Relaxed structures: F-43m SiC(111)A on Fm-3m Be2C(111)

4 cells of SiC(111)A on 4 of Be2C(111), with [10-1] along [10-1]; the film is strained by −0.6% and −0.6% in the plane and +0.2% along its normal. The learned potential PET-MAD placed the film on the substrate, for up to three pairs of terminations. DFT then relaxed up to 6 Å on each side of the interface, with the rest of the substrate held and the rest of the film rigid, and the same atoms of each slab alone.

The interface (64 Be, 68 C and 36 Si atoms), relaxed in r2SCAN+rVV10:
168
Lattice="6.1166 0 0 -3.0583 5.2971 0 0 0 56" pbc="T T F"
Be 1.53 0.885 7.227
Be 4.588 0.885 7.227
Be 0 3.534 7.227
Be 3.059 3.534 7.227
C 0.001 1.767 7.7
C 3.06 1.767 7.7
C -1.528 4.415 7.7
C 1.531 4.415 7.7
Be 0.001 0.002 8.321
Be 3.059 0.002 8.321
Be -1.528 2.65 8.321
Be 1.53 2.65 8.321
Be 0.001 1.767 9.576
Be 3.059 1.767 9.576
Be -1.528 4.415 9.576
Be 1.53 4.415 9.576
C 0 0.001 10.212
C 3.058 0.001 10.212
C -1.529 2.649 10.212
C 1.529 2.649 10.212
Be 1.53 0.883 10.821
Be 4.588 0.883 10.821
Be 0 3.532 10.821
Be 3.059 3.532 10.821
Be 0 0 12.063
Be 3.058 0 12.063
Be -1.529 2.649 12.063
Be 1.529 2.649 12.063
C 1.529 0.883 12.688
C 4.587 0.883 12.688
C 0 3.531 12.688
C 3.058 3.531 12.688
Be 0 1.766 13.312
Be 3.058 1.766 13.312
Be -1.529 4.414 13.312
Be 1.529 4.414 13.312
Be 1.529 0.883 14.561
Be 4.587 0.883 14.561
Be 0 3.531 14.561
Be 3.058 3.531 14.561
C 0 1.766 15.185
C 3.058 1.766 15.185
C -1.529 4.414 15.185
C 1.529 4.414 15.185
Be 0 0 15.809
Be 3.058 0 15.809
Be -1.529 2.649 15.809
Be 1.529 2.649 15.809
Be 0 1.766 17.058
Be 3.058 1.766 17.058
Be -1.529 4.414 17.058
Be 1.529 4.414 17.058
C 0 0 17.682
C 3.058 0 17.682
C -1.529 2.649 17.682
C 1.529 2.649 17.682
Be 1.529 0.883 18.306
Be 4.587 0.883 18.306
Be 0 3.531 18.306
Be 3.058 3.531 18.306
Be 0 0 19.555
Be 3.058 0 19.555
Be -1.529 2.649 19.555
Be 1.529 2.649 19.555
C 1.529 0.883 20.179
C 4.587 0.883 20.179
C 0 3.531 20.179
C 3.058 3.531 20.179
Be 0 1.766 20.803
Be 3.058 1.766 20.803
Be -1.529 4.414 20.803
Be 1.529 4.414 20.803
Be 0 3.533 22.049
Be 3.058 3.546 22.044
Be 1.513 0.874 22.054
Be 4.604 0.874 22.054
C 3.058 1.78 22.634
C 0 1.767 22.699
C -1.529 4.408 22.683
C 1.529 4.408 22.683
Be 3.058 0.026 23.252
Be 1.532 2.645 23.265
Be 4.584 2.645 23.265
Be 3.058 5.29 23.376
Be 3.058 1.748 24.474
Be -1.275 4.299 24.604
Be 1.275 4.299 24.604
Be 0 1.924 24.651
C 3.058 0.071 25.067
C 1.591 2.618 25.186
C 4.525 2.618 25.186
C 0 0.036 25.268
Be 3.058 3.553 25.396
Be 1.621 0.843 25.578
Be 4.495 0.843 25.577
Si -1.527 2.748 27.193
Si 1.527 2.748 27.193
Si 0 0.032 27.266
Be 3.058 0.052 27.286
C 3.058 1.842 27.725
C 0 1.838 27.762
C -1.511 4.497 27.755
C 1.511 4.497 27.755
Si 3.058 1.838 29.612
Si -1.525 4.486 29.634
Si 1.525 4.486 29.634
Si 0 1.84 29.669
C 1.532 0.955 30.265
C 4.584 0.955 30.265
C 0 3.605 30.275
C 3.058 3.602 30.272
Si 1.53 0.955 32.154
Si 4.586 0.955 32.154
Si 0 3.604 32.159
Si 3.058 3.603 32.151
C 0 0.072 32.785
C 3.058 0.072 32.785
C -1.53 2.72 32.785
C 1.529 2.72 32.785
Si 0 0.072 34.669
Si 3.058 0.072 34.669
Si -1.53 2.721 34.669
Si 1.529 2.721 34.669
C 0 1.838 35.302
C 3.058 1.838 35.302
C -1.53 4.486 35.302
C 1.529 4.486 35.302
Si 0 1.838 37.186
Si 3.058 1.838 37.186
Si -1.53 4.487 37.186
Si 1.529 4.487 37.186
C 1.529 0.955 37.819
C 4.587 0.955 37.819
C 0 3.603 37.819
C 3.058 3.603 37.819
Si 1.529 0.955 39.703
Si 4.587 0.955 39.703
Si 0 3.604 39.703
Si 3.058 3.604 39.703
C 0 0.072 40.335
C 3.058 0.072 40.335
C -1.53 2.72 40.335
C 1.529 2.72 40.335
Si 0 0.072 42.219
Si 3.058 0.072 42.219
Si -1.53 2.721 42.219
Si 1.529 2.721 42.219
C 0 1.838 42.852
C 3.058 1.838 42.852
C -1.53 4.486 42.852
C 1.529 4.486 42.852
Si 0.012 1.829 44.747
Si 3.045 1.828 44.746
Si -1.53 4.5 44.747
Si 1.529 4.485 44.712
C 4.587 0.941 45.314
C 0.008 3.607 45.316
C 3.049 3.607 45.313
C 1.528 0.953 45.489
Si 4.586 1.048 47.189
Si -0.087 3.552 47.191
Si 3.142 3.553 47.189
Si 1.527 0.953 47.542
C -1.531 2.716 47.757
C 3.148 0.016 47.896
C 6.023 0.015 47.895
C 1.528 2.827 47.892
Si 1.529 4.485 48.814

The strained slab of F-43m SiC(111)A alone (36 C and 36 Si atoms), relaxed in r2SCAN+rVV10:
72
Lattice="6.1166 0 0 -3.0583 5.2971 0 0 0 34.56" pbc="T T F"
Si -0.002 0.017 6.61
Si -1.576 2.746 6.608
Si 1.575 2.748 6.61
C -0.001 1.837 6.895
C 3.057 1.831 6.863
C -1.525 4.488 6.863
C 1.523 4.489 6.866
Si 3.057 1.821 8.749
Si -1.516 4.494 8.749
Si 1.512 4.495 8.749
Si -0.001 1.837 8.852
C 1.53 0.953 9.412
C 4.584 0.954 9.412
C -0.002 3.605 9.412
C 3.056 3.604 9.423
Si 1.528 0.954 11.308
Si 4.585 0.954 11.308
Si -0.002 3.605 11.308
Si 3.056 3.603 11.289
C -0.002 0.072 11.932
C 3.057 0.072 11.932
C -1.531 2.72 11.932
C 1.527 2.72 11.932
Si -0.002 0.072 13.816
Si 3.056 0.072 13.816
Si -1.531 2.721 13.816
Si 1.527 2.721 13.816
C -0.002 1.838 14.449
C 3.057 1.838 14.449
C -1.531 4.486 14.449
C 1.527 4.486 14.449
Si -0.002 1.838 16.333
Si 3.056 1.838 16.333
Si -1.531 4.487 16.333
Si 1.527 4.487 16.333
C 1.527 0.955 16.966
C 4.586 0.955 16.966
C -0.002 3.603 16.966
C 3.056 3.603 16.966
Si 1.527 0.955 18.85
Si 4.585 0.955 18.85
Si -0.002 3.604 18.85
Si 3.056 3.604 18.85
C -0.002 0.072 19.483
C 3.057 0.072 19.483
C -1.531 2.72 19.483
C 1.527 2.72 19.483
Si -0.002 0.072 21.367
Si 3.056 0.072 21.367
Si -1.531 2.721 21.367
Si 1.527 2.721 21.367
C -0.002 1.838 22
C 3.057 1.838 22
C -1.531 4.486 22
C 1.527 4.486 22
Si 0.01 1.829 23.894
Si 3.044 1.828 23.894
Si -1.531 4.5 23.894
Si 1.527 4.485 23.86
C 4.585 0.941 24.462
C 0.007 3.607 24.463
C 3.047 3.607 24.46
C 1.527 0.953 24.637
Si 4.584 1.048 26.337
Si -0.088 3.552 26.338
Si 3.14 3.553 26.336
Si 1.525 0.953 26.689
C -1.533 2.716 26.905
C 3.146 0.016 27.044
C 6.021 0.015 27.042
C 1.527 2.827 27.04
Si 1.528 4.485 27.961
